Relaxed point defects in Co6GeSi (P4/mmm)

Each is one defect in a periodic cell, named by the atoms that it adds and removes. Nearby atoms may have rearranged, and its site needn't be the most stable one. Unless it was free, the lattice is the bulk crystal's, which may come from another functional.

Cu in place of one Co atom (Co47CuGe8Si8, net moment 69 μB), relaxed in r2SCAN:
64
Lattice="0 7.9013 -5.6324 7.9013 0 -5.6324 0 -7.9013 -5.6324" pbc="T T T"
Co 5.93 -1.973 -14.079
Ge 3.957 -0.001 -14.08
Co 5.946 1.978 -14.08
Co 7.899 -5.924 -12.644
Co 5.924 -3.95 -12.64
Co 3.953 -1.979 -12.64
Co 1.979 -0.004 -12.644
Co 5.935 0.004 -12.64
Co 3.961 1.977 -12.644
Co 7.876 1.978 -12.602
Co 5.935 3.951 -12.64
Si 5.93 -5.924 -11.263
Co 3.955 -3.948 -11.257
Si 1.979 -1.973 -11.263
Si 5.93 -1.973 -11.264
Co 3.956 0.001 -11.27
Si 5.93 1.977 -11.264
Si 5.93 5.928 -11.263
Co 7.876 -5.923 -9.924
Co 5.935 -3.95 -9.887
Co 3.953 -1.968 -9.887
Co 1.98 -0.027 -9.924
Co 5.925 0.004 -9.887
Co 3.984 1.977 -9.924
Co 7.899 1.978 -9.883
Co 5.924 3.951 -9.887
Co 1.979 -5.924 -8.447
Ge 0.001 -3.946 -8.447
Ge 3.957 -3.946 -8.447
Co 1.979 -1.957 -8.448
Co 5.93 -1.973 -8.447
Ge 0.018 0.017 -8.447
Ge 3.941 0.016 -8.447
Cu 1.979 1.978 -8.447
Co 5.914 1.977 -8.447
Ge 0.018 3.939 -8.447
Ge 3.94 3.938 -8.447
Co 1.979 5.912 -8.447
Co 1.979 -3.942 -7.012
Co 0.006 -1.968 -7.008
Co 3.953 -1.968 -7.007
Co 1.98 -0.027 -6.97
Co 5.925 0.004 -7.007
Co 3.984 1.977 -6.97
Co 1.979 3.983 -6.97
Co 0.005 5.923 -7.007
Si 1.979 -5.924 -5.638
Co 0.002 -3.947 -5.637
Co 3.955 -3.948 -5.637
Si 1.979 -1.973 -5.631
Co 0.003 0.001 -5.625
Co 3.956 0.001 -5.624
Si 1.979 1.978 -5.624
Co 0.003 3.954 -5.625
Co 1.979 -3.919 -4.292
Co 0.005 -1.978 -4.255
Co 3.953 -1.979 -4.254
Co 1.979 -0.004 -4.25
Co 5.935 0.004 -4.254
Co 0.005 5.934 -4.254
Co 3.961 1.977 -4.25
Co 1.979 3.959 -4.25
Ge 0.001 0 -2.815
Co 0.003 0.001 -0.005

Cu in place of one Ge atom (Co48CuGe7Si8, net moment 73.3 μB), relaxed in r2SCAN:
64
Lattice="0 7.9013 -5.6324 7.9013 0 -5.6324 0 -7.9013 -5.6324" pbc="T T T"
Co 5.978 -1.932 -14.08
Co 5.969 1.937 -14.079
Co 7.9 -5.938 -12.618
Co 5.93 -3.923 -12.638
Co 3.982 -1.972 -12.643
Co 1.965 0.001 -12.622
Co 5.919 0.003 -12.633
Co 3.964 1.981 -12.645
Co 5.927 3.943 -12.645
Co 3.953 -3.947 -11.259
Co 3.959 0.005 -11.27
Si 5.917 -1.986 -11.23
Co 0.004 0.001 -11.186
Si 5.917 1.991 -11.234
Co 5.926 -3.958 -9.882
Co 3.939 -1.969 -9.889
Co 2 -0.002 -9.905
Co 5.944 0.008 -9.909
Co 3.929 1.978 -9.889
Co 7.9 1.963 -9.909
Co 5.93 3.978 -9.889
Co 1.972 -5.922 -8.447
Ge 3.954 -3.948 -8.447
Co 5.928 -1.966 -8.447
Co 1.943 -1.937 -8.447
Cu 0.017 -0.01 -8.447
Ge 3.99 0.003 -8.447
Co 1.938 1.929 -8.447
Co 5.922 1.985 -8.447
Ge 3.955 3.952 -8.447
Co 1.986 5.922 -8.447
Co 1.975 -3.934 -7.005
Co 0.008 -1.994 -6.989
Co 3.94 -1.969 -7.006
Co 2 -0.002 -6.989
Co 5.944 0.008 -6.986
Co 0.003 1.989 -7.001
Co 3.929 1.978 -7.005
Co 1.979 3.925 -7.011
Co 0.005 5.943 -6.989
Si 1.991 -5.911 -5.664
Si 5.916 -1.986 -5.664
Co 0.004 0.001 -5.708
Si 5.917 1.991 -5.66
Si 1.991 5.916 -5.666
Co 0.001 -3.953 -5.624
Co 3.953 -3.947 -5.636
Si 1.991 -1.985 -5.596
Co 3.959 0.005 -5.624
Si 1.991 1.991 -5.598
Co 0.001 3.949 -5.638
Co 0.003 -5.913 -4.262
Co 1.979 -3.977 -4.251
Co 0.005 -1.959 -4.273
Co 3.982 -1.972 -4.251
Co 1.965 0.001 -4.273
Co 5.919 0.004 -4.261
Co 1.975 3.968 -4.257
Co 0.008 5.908 -4.272
Co 3.964 1.981 -4.25
Ge 0.001 -3.913 -2.815
Ge 0.004 0.003 -2.815
Ge 3.919 0.005 -2.815
Ge 0.004 3.917 -2.815

Cu in place of one Si atom (Co48CuGe8Si7, net moment 72.3 μB), relaxed in r2SCAN:
64
Lattice="0 7.9013 -5.6324 7.9013 0 -5.6324 0 -7.9013 -5.6324" pbc="T T T"
Ge 7.895 -0.007 -14.071
Co 4 1.975 -12.667
Co 5.927 -3.942 -12.634
Co 3.96 -1.974 -12.634
Co 7.892 -1.976 -12.634
Co 5.925 -0.009 -12.634
Co 5.925 3.96 -12.634
Co 7.892 5.927 -12.634
Si 5.926 -1.975 -11.265
Co 3.921 0.03 -11.265
Si 5.948 1.975 -11.265
Co 7.852 -5.926 -9.862
Co 5.927 -3.942 -9.896
Co 3.96 -1.974 -9.896
Co 7.892 -1.976 -9.896
Co 1.975 -0.049 -9.862
Co 5.925 -0.009 -9.896
Co 4 1.975 -9.862
Co 5.925 3.96 -9.896
Co 7.892 5.927 -9.896
Ge 3.957 -3.944 -8.458
Ge 7.895 -0.007 -8.458
Co 1.975 1.975 -8.495
Ge 7.895 3.957 -8.458
Co 1.975 -5.926 -8.402
Co 5.926 -5.926 -8.449
Ge 7.895 -3.944 -8.439
Co 1.975 -1.975 -8.449
Co 5.926 -1.975 -8.449
Ge 3.957 -0.007 -8.439
Co 5.926 1.975 -8.449
Ge 3.957 3.957 -8.439
Co 5.926 5.926 -8.449
Co 1.975 -3.901 -7.035
Co 3.96 -1.976 -7.001
Co 1.975 0.01 -7.004
Co 5.927 -0.009 -7.001
Co 0.01 1.975 -7.004
Co 3.94 1.975 -7.004
Co 7.852 1.975 -7.035
Co 1.975 3.94 -7.004
Co 1.975 7.852 -7.035
Co 0.03 -7.871 -5.632
Cu 1.975 -5.926 -5.632
Co 0.03 -3.981 -5.632
Co 3.921 -3.981 -5.632
Si 1.975 -1.953 -5.632
Si 5.926 -1.975 -5.632
Co 0 0 -5.632
Co 3.951 0 -5.632
Si 1.975 1.975 -5.632
Si 5.904 1.975 -5.632
Co 0 3.951 -5.632
Co 3.951 3.951 -5.632
Si 1.975 5.904 -5.632
Co 3.96 -1.976 -4.264
Co 1.975 0.01 -4.261
Co 5.927 -0.009 -4.264
Co 0.01 1.975 -4.261
Co 3.94 1.975 -4.261
Co 1.975 3.94 -4.261
Co 1.975 -3.901 -4.23
Co 1.975 -1.975 -2.816
Ge 3.957 -0.007 -2.826

Hg in place of one Co atom (Co47Ge8HgSi8, net moment 69.3 μB), relaxed in r2SCAN:
64
Lattice="0 7.9013 -5.6324 7.9013 0 -5.6324 0 -7.9013 -5.6324" pbc="T T T"
Co 5.93 -1.973 -14.079
Ge 3.958 -0.002 -14.08
Ge 7.856 -0.047 -14.079
Co 5.942 1.977 -14.08
Co 7.892 -5.924 -12.655
Co 1.979 -0.011 -12.655
Co 3.968 1.977 -12.655
Co 5.936 -3.947 -12.633
Co 3.956 -1.968 -12.633
Co 5.924 0.001 -12.633
Co 7.829 1.978 -12.572
Co 5.924 3.954 -12.633
Si 5.93 -5.924 -11.263
Co 3.955 -3.948 -11.254
Si 1.979 -1.973 -11.263
Si 5.93 -1.973 -11.264
Co 3.956 0 -11.273
Si 5.93 1.978 -11.263
Si 5.93 5.928 -11.263
Co 7.829 -5.923 -9.955
Co 1.979 -0.075 -9.955
Co 4.031 1.977 -9.955
Co 5.924 -3.947 -9.894
Co 3.956 -1.979 -9.894
Co 5.936 0.001 -9.894
Co 7.892 1.978 -9.872
Co 5.935 3.954 -9.894
Co 1.979 -5.924 -8.448
Ge 0 -3.945 -8.447
Ge 3.958 -3.945 -8.447
Ge 7.856 -3.899 -8.447
Co 1.979 -1.961 -8.447
Co 5.93 -1.973 -8.447
Ge 4.004 -0.047 -8.447
Hg 1.979 1.978 -8.447
Co 5.918 1.977 -8.447
Ge 4.004 4.002 -8.447
Co 1.979 5.916 -8.447
Co 1.979 -3.935 -7.023
Co 0.003 -1.979 -7
Co 3.956 -1.979 -7
Co 5.936 0.001 -7
Co 0.003 5.934 -7
Co 1.979 -0.075 -6.939
Co 4.031 1.977 -6.939
Co 1.979 4.03 -6.939
Si 1.979 -5.924 -5.721
Co 0.002 -3.947 -5.64
Co 3.955 -3.948 -5.64
Si 1.979 -1.973 -5.631
Co 0.003 0.001 -5.622
Co 3.956 0 -5.622
Co 0.002 3.955 -5.622
Si 1.979 1.978 -5.541
Co 1.979 -3.872 -4.323
Co 0.003 -1.967 -4.262
Co 3.956 -1.968 -4.262
Co 5.924 0.001 -4.261
Co 0.003 5.923 -4.261
Co 1.979 -0.011 -4.239
Co 3.968 1.977 -4.239
Co 1.979 3.966 -4.239
Ge 0 -0.001 -2.815
Co 0.003 0.001 -0.008

Hg in place of one Ge atom (Co48Ge7HgSi8, net moment 72.1 μB), relaxed in r2SCAN:
64
Lattice="0 7.9013 -5.6324 7.9013 0 -5.6324 0 -7.9013 -5.6324" pbc="T T T"
Co 5.938 -1.965 -14.079
Co 5.946 1.968 -14.079
Co 5.923 -3.942 -12.643
Co 3.961 -1.981 -12.643
Co 1.977 0.003 -12.643
Co 5.858 0.004 -12.579
Co 3.977 1.983 -12.638
Co 5.924 3.933 -12.634
Co 7.899 5.928 -12.639
Co 0.003 0.002 -11.256
Co 3.958 -0.002 -11.27
Co 3.953 3.952 -11.258
Si 5.924 -1.979 -11.225
Si 5.926 1.981 -11.22
Co 2.059 0.005 -9.959
Co 5.924 -3.969 -9.893
Co 3.934 -1.979 -9.893
Co 7.899 -1.973 -9.887
Co 5.93 -0.004 -9.887
Co 3.944 1.977 -9.894
Co 5.922 3.96 -9.884
Co 1.993 -5.91 -8.447
Ge 3.955 -3.948 -8.447
Co 1.97 -1.957 -8.447
Co 5.914 -1.989 -8.447
Hg 0.012 0.011 -8.447
Ge 3.978 0.002 -8.447
Co 1.976 1.974 -8.447
Co 5.92 1.978 -8.447
Ge 3.955 3.953 -8.447
Co 1.979 5.919 -8.447
Co 0.005 -5.926 -7.011
Co 1.985 -3.926 -7.006
Co 3.934 -1.979 -7.001
Co 5.93 -0.004 -7.007
Co 3.945 1.977 -7.001
Co 1.979 3.943 -7.001
Co 0.006 -2.045 -6.946
Co 2.06 0.005 -6.935
Co 0.007 2.058 -6.935
Si 1.985 -5.918 -5.676
Si 5.924 -1.979 -5.669
Si 5.926 1.981 -5.674
Si 1.983 5.924 -5.675
Co 0 -3.945 -5.638
Si 1.983 -1.977 -5.587
Co 0.003 0.002 -5.638
Co 3.958 -0.001 -5.624
Si 1.985 1.984 -5.586
Co 0 3.957 -5.624
Co 3.953 3.951 -5.637
Co 0.007 -5.844 -4.326
Co 1.979 -3.959 -4.261
Co 3.961 -1.981 -4.252
Co 1.977 0.003 -4.251
Co 5.858 0.005 -4.315
Co 0.005 1.976 -4.251
Co 3.977 1.984 -4.256
Co 1.985 3.976 -4.256
Co 0.006 5.856 -4.315
Ge 0.004 -3.925 -2.815
Ge 0.003 0.001 -2.815
Ge 3.928 0.001 -2.815
Ge 0.003 3.927 -2.815

Hg in place of one Si atom (Co48Ge8HgSi7, net moment 72 μB), relaxed in r2SCAN:
64
Lattice="0 7.9013 -5.6324 7.9013 0 -5.6324 0 -7.9013 -5.6324" pbc="T T T"
Ge 7.893 -0.008 -14.074
Co 4.071 1.975 -12.704
Co 5.916 -3.938 -12.636
Co 3.964 -1.985 -12.636
Co 7.888 -1.965 -12.636
Co 5.936 -0.013 -12.636
Co 5.936 3.964 -12.636
Co 7.888 5.916 -12.636
Co 7.894 -3.943 -11.265
Si 5.926 -1.975 -11.265
Co 3.958 -0.007 -11.265
Si 5.962 1.975 -11.265
Co 5.916 -3.938 -9.893
Co 3.964 -1.985 -9.893
Co 7.888 -1.965 -9.893
Co 5.936 -0.013 -9.893
Co 5.936 3.964 -9.893
Co 7.888 5.916 -9.893
Co 7.781 -5.926 -9.825
Co 1.975 -0.12 -9.825
Co 4.071 1.975 -9.825
Ge 3.959 -3.942 -8.455
Ge 7.893 -0.008 -8.455
Co 1.975 1.975 -8.457
Ge 7.893 3.959 -8.455
Ge 3.959 7.893 -8.455
Co 1.975 -5.926 -8.44
Co 5.926 -5.926 -8.449
Ge 7.893 -3.942 -8.442
Co 1.975 -1.975 -8.449
Co 5.926 -1.975 -8.449
Ge 3.959 -0.008 -8.442
Co 5.926 1.975 -8.449
Ge 3.959 3.959 -8.442
Co 5.926 5.926 -8.449
Co 1.975 -3.831 -7.072
Co 7.781 1.975 -7.072
Co 1.975 7.781 -7.072
Co 3.964 -1.965 -7.004
Co 1.975 0.012 -7.002
Co 5.916 -0.013 -7.004
Co 0.012 1.975 -7.002
Co 3.939 1.975 -7.002
Co 1.975 3.939 -7.002
Hg 1.975 -5.926 -5.632
Co 3.958 -3.943 -5.632
Si 5.926 -1.975 -5.632
Si 1.975 -1.94 -5.632
Co 0.003 0.003 -5.632
Co 3.948 0.003 -5.632
Co 7.894 -0.007 -5.632
Si 1.975 1.975 -5.632
Si 5.89 1.975 -5.632
Co 0.003 3.948 -5.632
Co 3.948 3.948 -5.632
Si 1.975 5.89 -5.632
Co 3.964 -1.965 -4.261
Co 1.975 0.012 -4.262
Co 5.916 -0.013 -4.261
Co 0.012 1.975 -4.262
Co 3.939 1.975 -4.262
Co 1.975 3.939 -4.262
Co 1.975 -3.831 -4.193
Co 1.975 -1.975 -2.816

P in place of one Co atom (Co47Ge8PSi8, net moment 67.3 μB), relaxed in r2SCAN:
64
Lattice="0 7.9013 -5.6324 7.9013 0 -5.6324 0 -7.9013 -5.6324" pbc="T T T"
Co 5.94 -1.964 -14.089
Ge 3.973 0.02 -14.081
Co 5.938 1.97 -14.088
Ge 7.887 3.935 -14.081
Co 7.898 -5.993 -12.596
Co 5.94 -3.954 -12.648
Co 3.949 -1.964 -12.649
Co 7.9 -1.985 -12.619
Co 1.91 -0.005 -12.597
Co 5.919 -0.003 -12.621
Co 3.95 1.978 -12.632
Co 5.929 3.957 -12.632
Si 5.924 -1.978 -11.266
Co 3.931 0.003 -11.265
Si 2.027 2.025 -11.258
Si 5.927 1.98 -11.286
Si 5.882 5.88 -11.258
Si 5.888 -5.882 -11.238
Si 2.021 -2.015 -11.24
Co 3.954 3.953 -11.25
Co 1.905 0.005 -9.952
Co 5.93 -3.939 -9.893
Co 3.964 -1.972 -9.894
Co 5.912 0.006 -9.893
Co 3.965 1.97 -9.875
Co 5.937 3.942 -9.875
Co 1.972 -1.965 -8.455
Co 1.97 1.967 -8.456
Co 1.968 -5.934 -8.436
Ge 0.022 -3.93 -8.449
Ge 3.953 -3.948 -8.449
Co 5.94 -1.962 -8.436
Ge 0.005 0.001 -8.366
Ge 3.936 -0.016 -8.448
Co 5.941 1.966 -8.439
Ge 3.955 3.952 -8.442
Co 1.979 -3.953 -6.999
Co 3.958 -1.973 -6.999
Co 1.992 0.007 -6.987
Co 5.999 0.01 -6.963
Co 0.009 1.989 -6.988
Co 3.961 1.968 -7.016
Co 1.97 3.959 -7.016
Co 0.011 5.998 -6.964
Si 1.982 -1.976 -5.653
Co 0.005 -3.972 -5.63
Co 0.004 0.002 -5.622
Co 3.979 0.001 -5.63
Si 1.984 1.983 -5.634
Co 0.002 3.977 -5.632
Co 3.954 3.953 -5.643
Co 0.007 -5.999 -4.319
Co 0.008 -1.991 -4.26
Co 1.997 -0.002 -4.26
Co 6.006 -0.001 -4.319
Co 0 1.996 -4.261
Co 3.945 1.977 -4.261
Co 1.978 3.944 -4.262
Co 0.001 6.003 -4.32
Co 1.972 -3.939 -4.242
Co 3.945 -1.967 -4.242
Ge 0.004 0.003 -2.901
Co 1.968 -1.962 -2.806
P 0.004 0.002 -0.004

P in place of one Ge atom (Co48Ge7PSi8, net moment 72.6 μB), relaxed in r2SCAN:
64
Lattice="0 7.9013 -5.6324 7.9013 0 -5.6324 0 -7.9013 -5.6324" pbc="T T T"
Co 5.986 0.007 -15.475
Ge 3.964 0 -14.079
Co 5.986 0.007 -12.685
Co 5.933 -3.957 -12.633
Co 3.946 -1.97 -12.633
Co 1.984 -0.001 -12.632
Co 3.954 1.974 -12.632
Co 5.934 3.954 -12.633
Co 3.954 -3.949 -11.263
Si 5.937 -1.967 -11.282
Co 3.955 0.001 -11.263
Si 5.939 1.97 -11.279
Co 3.954 3.953 -11.263
Si 5.939 -5.931 -11.248
Si 1.971 -1.964 -11.248
Si 1.973 1.97 -11.245
Si 5.936 5.935 -11.245
Co 5.934 -3.947 -9.894
Co 3.956 -1.969 -9.894
Co 5.926 0.006 -9.895
Co 3.964 1.973 -9.894
Co 5.933 3.944 -9.894
Co 0.008 -1.916 -9.842
Co 1.923 -0.002 -9.842
Co -0.001 1.921 -9.843
Co 1.978 -5.925 -8.447
Co 5.901 -5.896 -8.447
Ge 0.001 -3.939 -8.447
Ge 3.955 -3.948 -8.447
Co 2.007 -2.002 -8.447
Co 5.932 -1.971 -8.447
P 0.004 0.002 -8.447
Ge 3.943 0.005 -8.447
Co 2.004 2.003 -8.448
Co 5.932 1.975 -8.447
Ge 0.006 3.942 -8.447
Ge 3.954 3.952 -8.447
Co 5.905 5.904 -8.448
Co 0.008 -1.916 -7.052
Co 1.923 -0.002 -7.052
Co 0 1.921 -7.052
Co 0.001 -5.919 -7
Co 1.975 -3.95 -7
Co 3.956 -1.969 -7
Co 5.926 0.006 -7
Co 3.964 1.974 -7
Co 1.975 3.962 -7
Co 0.008 5.924 -7
Co 0.004 -3.948 -5.631
Si 1.971 -1.964 -5.647
Co 0.003 0.001 -5.604
Co 3.956 0.001 -5.63
Si 1.972 1.97 -5.65
Co 0.004 3.953 -5.63
Co 1.975 -3.939 -4.262
Co 0.008 -1.977 -4.262
Co 3.946 -1.97 -4.262
Co 1.984 -0.001 -4.262
Co 0.001 1.982 -4.262
Co 3.953 1.974 -4.262
Co 1.975 3.952 -4.262
Co 1.977 -1.972 -2.815
Ge 0.005 0.003 -2.815
Co 0.003 0.002 -0.025

P in place of one Si atom (Co48Ge8PSi7, net moment 71.8 μB), relaxed in r2SCAN:
64
Lattice="0 7.9013 -5.6324 7.9013 0 -5.6324 0 -7.9013 -5.6324" pbc="T T T"
Co 5.93 -1.972 -14.08
Co 5.93 1.978 -14.078
Co 5.927 -3.944 -12.632
Co 3.948 -1.981 -12.647
Co 1.976 0.032 -12.613
Co 5.934 0.009 -12.644
Co 3.922 1.977 -12.612
Co 7.891 1.978 -12.634
Co 5.934 3.946 -12.645
Co 3.953 -3.944 -11.26
Co 7.874 -3.91 -11.257
Si 1.98 -1.959 -11.264
Si 5.93 -1.972 -11.262
Co 3.986 -0.037 -11.269
P 1.978 1.977 -11.262
Si 5.929 5.927 -11.262
Co 7.875 7.866 -11.257
Si 5.913 1.978 -11.239
Co 5.925 -3.956 -9.882
Co 3.947 -1.975 -9.88
Co 1.982 0.032 -9.913
Co 5.933 -0.001 -9.895
Co 3.904 1.978 -9.934
Co 5.933 3.957 -9.895
Ge 0.013 0.01 -8.453
Ge 3.96 0.028 -8.455
Ge 0.013 3.945 -8.454
Ge 3.96 3.928 -8.456
Ge 3.946 -7.889 -8.441
Ge 3.945 -3.958 -8.44
Co 1.98 -1.974 -8.446
Co 5.93 -1.974 -8.448
Ge 7.899 0.027 -8.44
Co 1.976 1.977 -8.397
Co 5.93 1.978 -8.445
Co 1.979 5.929 -8.447
Co 0.054 -5.924 -6.961
Co 1.977 -3.98 -6.979
Co 0.011 -1.971 -7.013
Co 3.948 -1.965 -7.015
Co 1.982 -0.011 -7.004
Co 5.927 -0.003 -6.999
Co 3.954 1.978 -6.989
Co 1.982 3.966 -7.004
Co 0.011 5.927 -7.014
Si 5.946 1.978 -5.657
Co 3.986 -3.909 -5.637
Si 1.98 -1.988 -5.632
Co 0.006 -0.001 -5.635
Co 3.954 -0.002 -5.628
Si 1.979 1.977 -5.63
Co 0.005 3.957 -5.635
Co 0.034 -5.924 -4.281
Co 1.982 -3.979 -4.281
Co 1.977 -0.012 -4.259
Co 5.925 0.01 -4.25
Co 0.004 1.978 -4.273
Co 3.969 1.978 -4.261
Co 1.977 3.967 -4.259
Co 0.012 -1.965 -4.248
Co 3.947 -1.971 -4.248
Co 0.012 5.92 -4.248
Co 1.982 1.977 -2.866
Ge -0.001 3.928 -2.807

Rh in place of one Co atom (Co47Ge8RhSi8, net moment 70.8 μB), relaxed in r2SCAN:
64
Lattice="0 7.9013 -5.6324 7.9013 0 -5.6324 0 -7.9013 -5.6324" pbc="T T T"
Ge 3.962 0.002 -14.081
Co 5.863 1.978 -14.021
Co 5.924 -3.947 -12.641
Co 3.942 -1.974 -12.635
Co 7.897 -1.96 -12.644
Co 1.985 -0.001 -12.644
Co 5.927 -0.009 -12.625
Co 3.945 1.978 -12.624
Co 5.926 3.964 -12.625
Co 7.897 5.916 -12.645
Co 3.956 -3.946 -11.26
Co 7.892 -3.876 -11.32
Si 1.986 -1.97 -11.257
Si 5.931 -1.975 -11.257
Co 3.951 -0.002 -11.259
Si 5.931 1.978 -11.274
Co 3.95 3.957 -11.258
Si 5.931 5.93 -11.257
Co 5.934 -3.949 -9.894
Co 3.942 -1.974 -9.891
Co 7.898 -1.961 -9.888
Co 1.975 0.003 -9.893
Co 5.931 0.005 -9.893
Co 3.977 1.977 -9.895
Co 5.931 3.95 -9.893
Co 7.897 5.916 -9.889
Co 1.972 -1.972 -8.451
Co 5.914 -1.972 -8.451
Ge 3.952 0 -8.451
Ge 3.953 3.954 -8.451
Co 5.914 5.928 -8.451
Co 1.988 -5.924 -8.448
Ge 3.961 -3.948 -8.448
Ge 0 -0.03 -8.427
Co 2.076 1.977 -8.391
Co 5.946 1.978 -8.448
Co 0.016 -5.924 -7.005
Co 1.984 -3.946 -7.011
Co 3.943 -1.973 -7.002
Co 1.982 -0.008 -6.995
Co 5.924 0 -7.009
Co 0.018 1.977 -7.015
Co 3.983 1.977 -6.992
Co 1.982 3.963 -6.996
Co 7.892 -0.07 -5.688
Si 2.001 -5.924 -5.649
Si 1.986 -1.976 -5.627
Co 0.006 0.008 -5.632
Co 3.956 0 -5.627
Si 1.972 1.977 -5.637
Si 5.909 1.977 -5.641
Co 0.006 3.947 -5.632
Rh 0.019 -5.924 -4.253
Co 1.974 -3.95 -4.26
Co 3.941 -1.972 -4.258
Co 1.98 0.003 -4.257
Co 5.934 0.002 -4.262
Co 0.016 1.978 -4.263
Co 3.953 1.978 -4.263
Co 1.98 3.951 -4.258
Ge -0.001 -3.916 -2.794
Co 1.971 -1.975 -2.819
Ge 0.003 0.008 -2.817
Ge 0.003 3.948 -2.817

Rh in place of one Ge atom (Co48Ge7RhSi8, net moment 73.7 μB), relaxed in r2SCAN:
64
Lattice="0 7.9013 -5.6324 7.9013 0 -5.6324 0 -7.9013 -5.6324" pbc="T T T"
Co 5.975 -1.928 -14.08
Co 5.971 1.937 -14.08
Co 5.931 -3.92 -12.641
Co 3.983 -1.972 -12.641
Co 1.972 0.003 -12.628
Co 5.893 0.004 -12.603
Co 3.979 1.975 -12.637
Co 5.933 3.928 -12.638
Co 3.955 -3.948 -11.263
Co 3.955 0.002 -11.263
Co 3.955 3.953 -11.264
Si 5.914 -1.989 -11.215
Co 0.004 0.002 -11.219
Si 5.914 1.994 -11.211
Co 5.933 -3.973 -9.889
Co 3.93 -1.97 -9.889
Co 2.016 0.001 -9.924
Co 5.937 0.001 -9.899
Co 3.926 1.977 -9.886
Co 5.931 3.981 -9.886
Co 1.988 -5.915 -8.447
Ge 3.954 -3.949 -8.447
Co 5.921 -1.982 -8.447
Co 1.938 -1.932 -8.447
Rh 0.004 0.002 -8.447
Ge 3.995 0.002 -8.447
Co 1.934 1.932 -8.447
Co 5.922 1.986 -8.447
Ge 3.954 3.953 -8.447
Co 1.987 5.92 -8.447
Co 0.005 -5.931 -6.995
Co 1.977 -3.924 -7.005
Co 0.005 -2.01 -6.97
Co 3.93 -1.97 -7.005
Co 2.016 0.001 -6.97
Co 5.937 0.001 -6.995
Co 0.002 2.014 -6.97
Co 3.926 1.977 -7.008
Co 1.978 3.924 -7.008
Co 0.003 5.935 -6.995
Si 1.995 -5.908 -5.68
Si 5.914 -1.989 -5.68
Co 0.004 0.002 -5.676
Si 5.914 1.994 -5.684
Si 1.995 5.912 -5.684
Co 0.004 -3.948 -5.631
Si 1.995 -1.989 -5.578
Co 3.955 0.002 -5.631
Si 1.995 1.993 -5.582
Co 0.004 3.953 -5.631
Co 0.002 -5.887 -4.292
Co 1.978 -3.977 -4.254
Co 0.003 -1.966 -4.267
Co 3.983 -1.972 -4.254
Co 1.972 0.003 -4.267
Co 5.893 0.004 -4.292
Co 0.005 1.97 -4.266
Co 3.979 1.975 -4.257
Co 1.977 3.978 -4.257
Co 0.005 5.892 -4.292
Ge 0.004 -3.908 -2.815
Ge 0.004 0.002 -2.815
Ge 3.914 0.003 -2.815
Ge 0.004 3.913 -2.815

Rh in place of one Si atom (Co48Ge8RhSi7, net moment 74.6 μB), relaxed in r2SCAN:
64
Lattice="0 7.9013 -5.6324 7.9013 0 -5.6324 0 -7.9013 -5.6324" pbc="T T T"
Ge 7.886 -0.015 -14.063
Co 4.021 1.975 -12.679
Co 5.927 -3.942 -12.631
Co 3.96 -1.974 -12.631
Co 7.892 -1.977 -12.631
Co 5.925 -0.009 -12.631
Co 5.925 3.96 -12.631
Co 7.892 5.927 -12.631
Si 5.926 -1.975 -11.265
Co 3.928 0.022 -11.265
Si 5.965 1.975 -11.265
Co 7.831 -5.926 -9.85
Co 5.927 -3.942 -9.899
Co 3.96 -1.974 -9.899
Co 7.892 -1.977 -9.899
Co 1.975 -0.07 -9.85
Co 5.925 -0.009 -9.899
Co 4.021 1.975 -9.85
Co 5.925 3.96 -9.899
Co 7.892 5.927 -9.899
Ge 3.966 -3.935 -8.466
Ge 7.886 -0.015 -8.466
Co 1.975 1.975 -8.493
Ge 7.886 3.966 -8.466
Ge 3.966 7.886 -8.466
Co 1.975 -5.926 -8.405
Co 5.926 -5.926 -8.449
Ge 7.886 -3.935 -8.431
Co 1.975 -1.975 -8.449
Co 5.926 -1.975 -8.449
Ge 3.966 -0.015 -8.431
Co 5.926 1.975 -8.449
Ge 3.966 3.966 -8.431
Co 5.926 5.926 -8.449
Co 1.975 -3.88 -7.047
Co 3.96 -1.977 -6.998
Co 1.975 0.014 -7.008
Co 5.927 -0.009 -6.998
Co 0.014 1.975 -7.008
Co 3.937 1.975 -7.008
Co 7.831 1.975 -7.047
Co 1.975 3.937 -7.008
Co 1.975 7.831 -7.047
Co 0.022 -7.879 -5.632
Rh 1.975 -5.926 -5.632
Co 0.022 -3.973 -5.632
Co 3.928 -3.973 -5.632
Si 5.926 -1.975 -5.632
Si 1.975 -1.936 -5.632
Co 0.002 0.002 -5.632
Co 3.949 0.002 -5.632
Si 1.975 1.975 -5.632
Si 5.887 1.975 -5.632
Co 0.002 3.949 -5.632
Co 3.949 3.949 -5.632
Si 1.975 5.887 -5.632
Co 3.96 -1.977 -4.266
Co 1.975 0.014 -4.257
Co 5.927 -0.009 -4.266
Co 0.014 1.975 -4.257
Co 3.937 1.975 -4.257
Co 1.975 3.937 -4.257
Co 1.975 -3.88 -4.218
Co 1.975 -1.975 -2.816
